Relaxed structures from a DFT study of one H2 molecule in borophosphosilicate glass with three B and two P to 14 Si (modelled as Si28B6P4O75)

They can include metastable forms, forms that only their symmetry keeps from distorting, and reference structures, such as a clean host or a free molecule. Many lattices were held, and may come from another functional. Learned potentials proposed many of the starting structures, and made any amorphous part.

A cell of the film with one added H2 (6 B, 2 H, 75 O, 4 P and 28 Si atoms), relaxed in r2SCAN+rVV10:
115
Lattice="11.787 -0.1262 0.1582 -0.1263 11.8653 0.0899 0.1592 0.0905 11.5547" pbc="T T T"
Si 10.935 9.62 0.248
Si 3.943 11.698 0.235
O 9.703 10.621 0.496
O 4.919 1.126 0.6
Si 5.146 2.703 0.58
O 8.352 0.896 0.8
O 1.6 3.48 0.941
O 8.49 3.246 1.172
Si 5.637 7.272 1.314
O 3.833 10.697 1.492
B 8.635 1.943 1.623
O 4.612 8.47 1.58
O 11.268 8.81 1.591
O 4.975 5.857 1.808
O 0.047 0.181 1.866
O 5.395 3.413 2.047
O 7.052 7.579 1.998
B 4.17 9.598 2.21
P 2.234 3.175 2.349
O 2.964 1.925 2.45
O 3.161 4.459 2.605
P 4.751 4.652 2.773
B 8.124 7.344 2.794
O 8.982 1.757 2.911
B 11.512 8.799 2.908
O 8.573 6.078 2.989
O 1.064 3.357 3.34
O 0.103 7.756 3.319
O 8.767 8.403 3.408
O 8.333 11.027 3.543
P 11.678 11.475 3.5
O 4.017 9.618 3.578
O 10.468 4.373 3.67
O 11.428 9.931 3.723
Si 9.093 0.556 3.98
O 5.179 4.847 4.141
O 1.196 11.86 4.144
Si 9.339 5.403 4.242
O 6.492 9.217 4.226
Si 8.054 9.595 4.246
O 10.683 0.276 4.295
Si 0.069 4.223 4.296
O 0.773 5.633 4.7
Si 5.035 9.522 4.83
Si 11.735 6.919 4.921
O 10.176 6.499 5.121
O 8.255 4.667 5.165
O 8.36 1.046 5.301
Si 1.763 0.057 5.628
O 5.129 10.896 5.648
O 3.249 0.673 5.728
O 11.497 3.218 5.756
O 8.572 9.726 5.776
O 0.441 8.035 5.911
O 4.623 8.374 5.878
O 5.828 1.472 6.128
Si 4.708 0.327 6.338
O 1.542 10.433 6.327
O 0.733 1.041 6.36
Si 7.404 1.443 6.533
Si 7.786 4.446 6.694
Si 0.423 2.556 6.809
O 6.283 5.001 6.912
Si 1.183 8.996 6.974
B 8.545 9.089 6.991
O 7.841 2.885 7.062
O 1.814 3.312 7.128
O 8.557 7.733 7.058
Si 4.137 8.191 7.411
O 2.533 8.257 7.432
O 7.619 0.331 7.678
O 8.799 5.223 7.676
O 4.565 0.042 7.925
O 4.62 6.771 7.943
O 4.034 4.221 8.111
Si 5.234 5.296 8.086
O 8.51 9.797 8.153
O 10.23 -0.012 8.297
O 11.295 2.368 8.3
Si 8.973 6.707 8.254
O 0.204 9.153 8.252
Si 2.452 4.075 8.376
O 4.734 9.333 8.405
O 1.743 5.535 8.594
Si 8.574 11.348 8.603
O 10.501 6.889 8.717
Si 4.183 10.705 9.068
O 0.888 0.576 9.226
Si 11.167 1 9.168
O 2.578 10.562 9.302
O 5.991 5.237 9.519
O 7.993 6.969 9.52
Si 11.47 7.922 9.486
O 2.183 3.263 9.778
B 1.668 6.147 9.823
O 0.941 7.273 9.998
O 8.868 3.425 10.146
O 8.218 11.494 10.175
Si 1.623 11.466 10.263
Si 6.923 6.191 10.42
O 4.836 11.059 10.514
O 10.489 1.1 10.632
O 10.642 8.649 10.661
H 11.016 4.516 10.856
O 2.343 5.597 10.907
O 0.656 10.519 11.109
O 2.758 0.39 11.181
Si 2.601 4.009 11.154
Si 9.332 0.142 11.263
O 6.667 2.978 11.274
P 8.049 3.708 11.31
O 6.034 7.223 11.278
O 4.146 3.665 11.443
H 11.343 4.875 11.427
O 7.683 5.222 11.522

A cell of the film with one added H2 (6 B, 2 H, 75 O, 4 P and 28 Si atoms), relaxed in r2SCAN+rVV10:
115
Lattice="11.787 -0.1262 0.1582 -0.1263 11.8653 0.0899 0.1592 0.0905 11.5547" pbc="T T T"
Si 10.931 9.624 0.25
Si 3.947 11.703 0.225
O 4.918 1.148 0.541
Si 5.165 2.72 0.53
O 9.703 10.629 0.499
O 8.354 0.909 0.801
O 1.618 3.436 0.929
O 8.475 3.256 1.196
Si 5.632 7.285 1.326
O 3.854 10.727 1.503
B 8.632 1.95 1.632
O 4.617 8.491 1.591
O 11.256 8.809 1.591
O 4.972 5.878 1.843
O 0.046 0.185 1.868
O 5.409 3.425 1.999
O 7.054 7.585 2
B 4.176 9.622 2.22
P 2.246 3.158 2.346
O 2.979 1.912 2.471
O 3.168 4.448 2.582
P 4.757 4.637 2.763
B 8.12 7.341 2.802
O 8.994 1.756 2.915
B 11.509 8.799 2.907
H 6.157 0.433 2.999
O 8.564 6.073 2.995
H 5.752 0.96 3.339
O 1.068 3.357 3.324
O 0.099 7.756 3.318
O 8.763 8.395 3.424
O 8.361 11.021 3.544
P 11.682 11.477 3.501
O 4.012 9.638 3.588
O 10.467 4.37 3.666
O 11.43 9.932 3.721
Si 9.104 0.556 3.985
O 5.184 4.778 4.138
O 1.206 11.855 4.14
Si 9.337 5.397 4.243
O 6.488 9.243 4.213
O 10.694 0.28 4.303
Si 0.072 4.219 4.284
Si 8.056 9.597 4.251
O 0.772 5.63 4.692
Si 5.034 9.526 4.835
Si 11.733 6.915 4.918
O 10.175 6.494 5.122
O 8.258 4.658 5.17
O 8.363 1.041 5.304
Si 1.769 0.051 5.624
O 3.255 0.667 5.728
O 11.502 3.209 5.743
O 5.124 10.877 5.69
O 8.557 9.726 5.786
O 0.438 8.03 5.91
O 4.633 8.357 5.867
O 5.828 1.466 6.133
O 1.546 10.426 6.322
Si 4.707 0.323 6.355
O 0.739 1.034 6.356
Si 7.405 1.438 6.536
Si 7.784 4.44 6.698
Si 0.426 2.549 6.799
O 6.281 4.994 6.913
Si 1.185 8.99 6.97
B 8.527 9.086 6.999
O 7.841 2.88 7.068
O 1.814 3.311 7.119
O 8.53 7.729 7.062
O 2.536 8.248 7.42
Si 4.14 8.186 7.4
O 7.618 0.327 7.682
O 8.789 5.223 7.684
O 4.557 0.05 7.943
O 4.622 6.769 7.942
O 4.033 4.219 8.109
Si 5.233 5.294 8.087
O 8.503 9.791 8.163
O 10.228 -0.021 8.298
O 11.294 2.358 8.288
Si 8.956 6.707 8.259
O 0.211 9.149 8.251
Si 2.451 4.071 8.368
O 4.732 9.333 8.392
O 1.743 5.531 8.592
Si 8.571 11.343 8.609
O 10.485 6.901 8.713
Si 4.178 10.696 9.068
O 0.885 0.568 9.224
Si 11.166 0.996 9.163
O 2.573 10.55 9.302
O 5.988 5.24 9.522
O 7.982 6.972 9.531
Si 11.459 7.925 9.482
O 2.182 3.253 9.768
B 1.65 6.135 9.824
O 0.913 7.254 10.001
O 8.934 3.489 10.184
O 8.215 11.498 10.181
Si 1.621 11.459 10.261
Si 6.909 6.197 10.431
O 4.833 11.037 10.516
O 10.486 1.103 10.626
O 10.637 8.662 10.654
O 2.306 5.579 10.914
Si 2.604 3.995 11.144
O 0.656 10.518 11.117
O 2.758 0.384 11.174
O 6.697 2.984 11.236
Si 9.332 0.15 11.265
P 8.07 3.734 11.324
O 6.014 7.226 11.288
O 4.16 3.687 11.407
O 7.663 5.237 11.545

A cell of the film with one added H2 (6 B, 2 H, 75 O, 4 P and 28 Si atoms), relaxed in r2SCAN+rVV10:
115
Lattice="11.787 -0.1262 0.1582 -0.1263 11.8653 0.0899 0.1592 0.0905 11.5547" pbc="T T T"
Si 3.956 11.701 0.231
Si 10.945 9.637 0.256
O 9.714 10.638 0.507
O 4.937 1.129 0.585
Si 5.166 2.705 0.558
O 8.361 0.915 0.803
H 10.694 5.348 0.812
H 11.134 5.95 0.837
O 1.611 3.459 0.929
O 8.484 3.263 1.195
Si 5.635 7.273 1.332
O 3.845 10.7 1.486
B 8.635 1.956 1.635
O 4.608 8.465 1.616
O 11.278 8.82 1.595
O 4.993 5.858 1.847
O 0.051 0.187 1.872
O 5.41 3.408 2.028
O 7.06 7.589 1.993
B 4.174 9.61 2.222
P 2.238 3.165 2.342
O 2.963 1.913 2.455
O 3.17 4.446 2.59
P 4.76 4.629 2.779
B 8.125 7.35 2.797
O 8.981 1.763 2.922
B 11.516 8.806 2.914
O 8.561 6.081 3.001
O 1.063 3.363 3.324
O 0.107 7.763 3.323
O 8.77 8.408 3.41
P 11.681 11.481 3.506
O 4.019 9.653 3.589
O 8.339 11.032 3.551
O 10.462 4.375 3.673
O 11.426 9.937 3.729
Si 9.097 0.561 3.99
O 1.202 11.861 4.147
O 5.177 4.78 4.156
Si 9.337 5.406 4.248
O 6.494 9.223 4.224
Si 8.058 9.598 4.25
O 10.688 0.285 4.301
Si 0.069 4.223 4.287
O 0.771 5.633 4.695
Si 5.042 9.533 4.835
Si 11.737 6.92 4.922
O 10.177 6.504 5.122
O 8.26 4.669 5.177
O 8.366 1.049 5.313
Si 1.771 0.055 5.63
O 3.259 0.667 5.728
O 11.502 3.211 5.744
O 5.149 10.9 5.665
O 8.571 9.725 5.782
O 0.444 8.032 5.915
O 4.624 8.379 5.875
O 5.834 1.481 6.135
Si 4.717 0.333 6.345
O 1.546 10.431 6.328
O 0.744 1.04 6.363
Si 7.409 1.449 6.544
Si 7.791 4.45 6.706
Si 0.427 2.556 6.802
O 6.288 5.005 6.92
Si 1.186 8.994 6.977
B 8.541 9.092 6.999
O 7.848 2.89 7.076
O 1.814 3.319 7.12
O 8.551 7.736 7.07
Si 4.14 8.195 7.408
O 2.536 8.255 7.434
O 7.621 0.339 7.691
O 8.799 5.23 7.691
O 4.568 0.052 7.931
O 4.627 6.777 7.942
O 4.034 4.227 8.104
Si 5.235 5.301 8.09
O 8.51 9.802 8.16
O 10.235 -0.011 8.302
O 11.297 2.369 8.292
Si 8.964 6.713 8.27
O 0.209 9.151 8.256
Si 2.453 4.079 8.369
O 4.736 9.34 8.4
O 1.744 5.538 8.594
Si 8.577 11.352 8.611
O 10.49 6.899 8.737
Si 4.186 10.709 9.067
O 0.893 0.584 9.228
Si 11.172 1.007 9.167
O 2.581 10.567 9.303
O 5.983 5.242 9.528
O 7.978 6.976 9.533
Si 11.469 7.929 9.495
O 2.189 3.261 9.769
B 1.666 6.144 9.826
O 0.933 7.267 10.006
O 8.919 3.483 10.181
O 8.225 11.5 10.185
Si 1.631 11.477 10.264
Si 6.907 6.199 10.434
O 4.844 11.055 10.512
O 10.492 1.111 10.631
O 10.651 8.669 10.667
O 2.335 5.588 10.909
Si 2.611 4.001 11.146
O 0.667 10.535 11.12
O 2.773 0.401 11.176
Si 9.34 0.155 11.27
O 6.692 2.981 11.256
P 8.064 3.733 11.326
O 6.008 7.224 11.292
O 4.16 3.664 11.426
O 7.662 5.237 11.545

A cell of the film with one added H2 (6 B, 2 H, 75 O, 4 P and 28 Si atoms), relaxed in r2SCAN+rVV10:
115
Lattice="11.787 -0.1262 0.1582 -0.1263 11.8653 0.0899 0.1592 0.0905 11.5547" pbc="T T T"
Si 10.945 9.632 0.248
Si 3.946 11.687 0.219
O 9.716 10.636 0.494
O 4.932 1.107 0.59
Si 5.163 2.684 0.566
H 6.647 10.226 0.621
O 8.379 0.922 0.803
O 1.609 3.452 0.936
O 8.48 3.268 1.198
Si 5.609 7.254 1.336
H 6.868 10.414 1.308
O 3.806 10.664 1.453
B 8.643 1.963 1.636
O 4.561 8.425 1.63
O 11.275 8.82 1.59
O 4.966 5.821 1.8
O 0.038 0.189 1.87
O 5.403 3.38 2.041
O 7.015 7.55 2.038
B 4.141 9.59 2.209
P 2.235 3.145 2.349
O 2.953 1.889 2.454
O 3.168 4.42 2.612
P 4.758 4.617 2.77
B 8.107 7.334 2.81
O 8.982 1.768 2.925
B 11.511 8.805 2.908
O 8.578 6.076 2.995
O 1.061 3.345 3.333
O 0.102 7.763 3.318
O 8.749 8.402 3.41
O 8.345 11.032 3.542
P 11.672 11.479 3.503
O 4 9.665 3.577
O 10.471 4.373 3.669
O 11.414 9.935 3.724
Si 9.096 0.562 3.987
O 5.195 4.809 4.135
O 1.196 11.852 4.141
Si 9.345 5.402 4.246
O 6.478 9.251 4.202
Si 8.046 9.602 4.244
O 10.685 0.285 4.304
Si 0.075 4.224 4.288
O 0.779 5.636 4.687
Si 5.026 9.546 4.819
Si 11.74 6.921 4.918
O 10.182 6.499 5.125
O 8.265 4.667 5.175
O 8.355 1.042 5.308
Si 1.763 0.057 5.624
O 3.246 0.682 5.718
O 5.13 10.91 5.654
O 11.504 3.226 5.753
O 8.549 9.725 5.779
O 0.445 8.036 5.909
O 4.621 8.385 5.857
O 5.826 1.489 6.128
Si 4.704 0.345 6.333
O 1.547 10.435 6.33
O 0.732 1.042 6.352
Si 7.401 1.45 6.538
Si 7.792 4.448 6.703
Si 0.428 2.558 6.802
O 6.289 4.998 6.919
Si 1.189 8.995 6.973
B 8.528 9.093 6.997
O 7.85 2.887 7.07
O 1.822 3.307 7.124
O 8.543 7.737 7.07
Si 4.142 8.198 7.392
O 2.539 8.252 7.424
O 7.609 0.339 7.687
O 8.797 5.229 7.69
O 4.553 0.061 7.919
O 4.632 6.78 7.924
O 4.037 4.227 8.107
Si 5.236 5.304 8.086
O 8.502 9.806 8.157
O 10.227 -0.007 8.288
O 11.297 2.37 8.289
Si 8.962 6.713 8.268
O 0.216 9.146 8.256
Si 2.458 4.069 8.374
O 4.74 9.346 8.379
O 1.745 5.527 8.597
Si 8.571 11.357 8.604
O 10.491 6.898 8.726
Si 4.181 10.711 9.049
O 0.89 0.572 9.209
Si 11.17 1.003 9.157
O 2.579 10.558 9.291
O 5.977 5.254 9.528
O 7.983 6.975 9.536
Si 11.471 7.922 9.49
O 2.193 3.251 9.773
B 1.663 6.131 9.83
O 0.925 7.25 10.009
O 8.907 3.478 10.18
Si 1.628 11.47 10.25
O 8.225 11.512 10.178
Si 6.906 6.204 10.436
O 4.842 11.054 10.494
O 10.5 1.109 10.623
O 10.65 8.663 10.661
O 2.333 5.576 10.913
O 0.667 10.529 11.11
O 2.77 0.4 11.156
Si 2.612 3.989 11.153
Si 9.345 0.158 11.264
O 6.687 2.97 11.265
P 8.057 3.73 11.329
O 6.02 7.24 11.298
O 4.158 3.647 11.437
O 7.652 5.234 11.545

A cell of the film with one added H2 (6 B, 2 H, 75 O, 4 P and 28 Si atoms), relaxed in r2SCAN+rVV10:
115
Lattice="11.787 -0.1262 0.1582 -0.1263 11.8653 0.0899 0.1592 0.0905 11.5547" pbc="T T T"
Si 10.932 9.596 0.232
Si 3.96 11.686 0.197
O 4.944 1.121 0.529
Si 5.194 2.694 0.51
O 9.697 10.592 0.49
O 8.343 0.877 0.783
O 1.67 3.507 0.981
O 8.484 3.23 1.165
Si 5.655 7.273 1.254
O 4.636 8.468 1.548
O 3.867 10.702 1.467
B 8.621 1.923 1.609
O 4.956 5.838 1.643
O 11.269 8.783 1.573
O 0.049 0.16 1.844
O 5.462 3.404 1.976
O 7.051 7.519 1.994
B 4.19 9.595 2.179
O 3.024 1.908 2.448
P 2.314 3.172 2.38
O 3.262 4.436 2.659
P 4.852 4.674 2.678
B 8.132 7.294 2.781
O 8.957 1.731 2.9
B 11.512 8.778 2.89
O 8.608 6.036 2.959
O 0.107 7.74 3.306
O 1.149 3.356 3.376
O 8.764 8.361 3.394
O 4.022 9.605 3.545
O 8.34 10.99 3.517
P 11.673 11.456 3.478
O 10.512 4.341 3.656
O 11.419 9.912 3.701
Si 9.085 0.523 3.96
O 5.41 4.969 3.982
O 1.191 11.839 4.125
Si 9.364 5.359 4.217
O 6.492 9.188 4.202
Si 8.055 9.56 4.225
O 10.679 0.26 4.27
Si 0.111 4.211 4.297
O 0.795 5.63 4.702
Si 5.034 9.498 4.799
Si 11.737 6.905 4.908
O 8.279 4.62 5.139
O 10.184 6.465 5.101
H 4.024 3.638 5.204
O 8.354 0.996 5.289
H 3.491 3.13 5.315
Si 1.759 0.034 5.609
O 5.136 10.869 5.623
O 3.251 0.637 5.703
O 11.525 3.213 5.757
O 4.604 8.351 5.84
O 8.568 9.698 5.756
O 0.415 8.031 5.9
O 5.831 1.443 6.114
Si 4.71 0.296 6.315
O 0.739 1.024 6.343
O 1.537 10.413 6.313
Si 7.406 1.409 6.522
Si 7.798 4.41 6.666
Si 0.421 2.531 6.813
O 6.286 4.949 6.889
O 7.853 2.851 7.043
O 8.594 7.704 7.032
Si 1.176 8.978 6.96
B 8.549 9.059 6.97
O 1.805 3.276 7.175
O 2.523 8.224 7.403
Si 4.126 8.159 7.374
O 8.811 5.194 7.643
O 7.616 0.307 7.677
O 4.618 6.735 7.887
O 4.433 11.875 7.989
O 4.043 4.192 8.134
Si 5.243 5.269 8.066
O 8.489 9.763 8.134
Si 9.008 6.672 8.222
O 0.21 9.137 8.247
O 11.265 2.325 8.281
Si 2.459 4.054 8.401
O 4.722 9.298 8.374
O 10.1 11.801 8.383
O 1.764 5.523 8.603
Si 8.564 11.309 8.596
O 10.536 6.851 8.691
Si 4.175 10.67 9.039
O 0.883 0.555 9.214
Si 11.155 0.963 9.156
O 2.571 10.535 9.281
O 6.011 5.249 9.493
O 8.043 6.943 9.495
Si 11.478 7.899 9.474
O 2.182 3.259 9.811
B 1.687 6.14 9.829
O 0.946 7.257 10.002
O 8.955 3.485 10.156
Si 1.622 11.443 10.246
O 8.207 11.454 10.169
Si 6.952 6.195 10.392
O 4.838 11.026 10.48
O 10.473 1.066 10.617
O 10.639 8.626 10.642
O 2.362 5.599 10.915
O 0.65 10.5 11.093
O 2.766 0.366 11.155
O 6.715 2.963 11.196
Si 2.636 4.015 11.169
O 6.091 7.274 11.221
Si 9.321 0.109 11.254
P 8.085 3.719 11.293
O 4.188 3.668 11.403
O 7.674 5.222 11.518

A cell of the film with one added H2 (6 B, 2 H, 75 O, 4 P and 28 Si atoms), relaxed in r2SCAN+rVV10:
115
Lattice="11.787 -0.1262 0.1582 -0.1263 11.8653 0.0899 0.1592 0.0905 11.5547" pbc="T T T"
Si 3.924 11.727 0.239
Si 10.911 9.655 0.267
O 9.684 10.662 0.516
O 4.901 1.165 0.572
Si 5.134 2.742 0.554
O 8.327 0.938 0.814
O 1.576 3.467 0.937
O 8.441 3.285 1.215
Si 5.605 7.309 1.348
O 3.83 10.746 1.512
B 8.606 1.978 1.647
O 4.585 8.508 1.63
O 11.236 8.84 1.609
O 0.034 0.205 1.882
O 4.948 5.899 1.858
O 5.376 3.45 2.021
O 7.026 7.613 2.021
B 4.153 9.65 2.243
P 2.209 3.185 2.352
O 2.945 1.94 2.47
O 3.132 4.476 2.587
P 4.721 4.662 2.78
B 8.096 7.369 2.817
H 5.806 0.624 2.929
O 8.976 1.781 2.927
B 11.485 8.826 2.925
O 8.537 6.1 3.011
O 1.036 3.382 3.336
O 0.073 7.781 3.335
O 8.745 8.421 3.435
P 11.665 11.502 3.517
H 5.984 0.952 3.574
O 3.998 9.689 3.61
O 8.349 11.044 3.557
O 10.436 4.396 3.683
O 11.408 9.958 3.741
Si 9.086 0.581 3.996
O 5.136 4.805 4.159
O 6.473 9.268 4.236
O 1.188 11.879 4.155
O 10.678 0.312 4.315
Si 0.042 4.243 4.299
Si 9.309 5.424 4.26
Si 8.041 9.623 4.266
O 0.743 5.654 4.709
Si 11.706 6.941 4.934
Si 5.021 9.56 4.855
O 10.147 6.521 5.139
O 8.229 4.689 5.188
O 8.34 1.065 5.314
Si 1.751 0.075 5.64
O 3.239 0.687 5.742
O 5.122 10.908 5.716
O 11.475 3.23 5.756
O 8.548 9.751 5.8
O 0.414 8.054 5.926
O 4.605 8.391 5.881
O 5.811 1.499 6.148
O 1.524 10.45 6.338
Si 4.692 0.354 6.371
O 0.722 1.059 6.371
Si 7.388 1.465 6.551
Si 7.762 4.467 6.718
Si 0.402 2.574 6.811
O 6.258 5.013 6.937
Si 1.161 9.015 6.986
B 8.509 9.112 7.013
O 7.83 2.906 7.083
O 1.788 3.34 7.129
O 8.507 7.755 7.079
Si 4.116 8.216 7.414
O 2.512 8.273 7.438
O 7.597 0.353 7.696
O 8.767 5.251 7.703
O 4.538 0.086 7.96
O 4.603 6.799 7.953
O 4.004 4.251 8.125
Si 5.207 5.322 8.106
O 8.482 9.818 8.178
O 10.207 0.005 8.314
O 11.271 2.385 8.3
Si 8.93 6.735 8.279
O 0.187 9.175 8.267
Si 2.421 4.1 8.38
O 4.707 9.365 8.404
O 1.711 5.559 8.604
Si 8.55 11.369 8.624
O 10.458 6.929 8.735
Si 4.155 10.729 9.08
O 0.861 0.6 9.241
Si 11.142 1.026 9.178
O 2.551 10.584 9.313
O 5.954 5.271 9.545
O 7.953 6.998 9.549
Si 11.435 7.954 9.501
O 2.15 3.279 9.777
B 1.623 6.161 9.838
O 0.889 7.282 10.019
O 8.899 3.516 10.203
O 8.193 11.524 10.196
Si 1.599 11.49 10.276
Si 6.879 6.227 10.451
O 4.81 11.066 10.529
O 10.46 1.135 10.64
O 10.615 8.693 10.673
O 2.284 5.603 10.924
O 0.637 10.546 11.131
O 2.738 0.415 11.188
Si 2.571 4.017 11.155
Si 9.308 0.179 11.28
O 6.662 3.013 11.256
P 8.036 3.762 11.343
O 5.987 7.259 11.309
O 4.124 3.697 11.425
O 7.632 5.266 11.565
